Relaxed crystal structures

ScV6O8 (I-42m), relaxed in r2SCAN:
{"group": "I-42m", "cell": {"a": 6.002, "c": 8.535}, "sites": [["Sc", "2a", 0, 0, 0], ["V", "4c", 0, 0.5, 0], ["V", "8i", 0.2474, 0.2474, 0.2638], ["O", "4d", 0, 0.5, 0.25], ["O", "4e", 0, 0, 0.2438], ["O", "8i", 0.2447, 0.2447, 0.0133]]}

YV4O8 (P21/c), relaxed in r2SCAN:
{"group": "P2_1/n", "cell": {"a": 9.123, "b": 10.723, "c": 5.726, "beta": 89.76}, "sites": [["Y", "4e", 0.7569, 0.6553, 0.1259], ["V", "4e", 0.4067, 0.0988, 0.1204], ["V", "4e", 0.4184, 0.1067, 0.6294], ["V", "4e", 0.4252, 0.6187, 0.1224], ["V", "4e", 0.4564, 0.6134, 0.6299], ["O", "4e", 0.2051, 0.1586, 0.1149], ["O", "4e", 0.2082, 0.154, 0.6415], ["O", "4e", 0.1181, 0.4772, 0.1185], ["O", "4e", 0.1133, 0.4783, 0.6297], ["O", "4e", 0.536, 0.7741, 0.1198], ["O", "4e", 0.5146, 0.7933, 0.6291], ["O", "4e", 0.4153, 0.4318, 0.1195], ["O", "4e", 0.4208, 0.427, 0.6317]]}

GeV4O8 (F-43m), relaxed in r2SCAN:
{"group": "F-43m", "cell": {"a": 8.236}, "sites": [["Ge", "4a", 0, 0, 0], ["V", "16e", 0.6161, 0.6161, 0.6161], ["O", "16e", 0.3839, 0.3839, 0.3839], ["O", "16e", 0.8742, 0.8742, 0.8742]]}
